Relaxed surfaces of TeSb2Po2 (R-3m)

Miller indices refer to the conventional cell with roughly a = 4.4 Å, c = 31.1 Å. A slab's termination, or an adsorbate's site, needn't be the most stable one. Unless it was free, the lattice is the bulk crystal's, which may come from another functional.

A (0001) slab (4 Po, 4 Sb and 2 Te atoms), relaxed in r2SCAN+D4:
10
Lattice="4.3656 0 0 -2.1828 3.7808 0 0 0 32.0893" pbc="T T F"
Po 0 0 7.156
Sb 2.183 1.26 8.916
Te 0 2.521 10.861
Sb 0 0 12.79
Po 2.183 1.26 14.576
Po 0 2.521 17.513
Sb 0 0 19.299
Te 2.183 1.26 21.229
Sb 0 2.521 23.173
Po 0 0 24.933
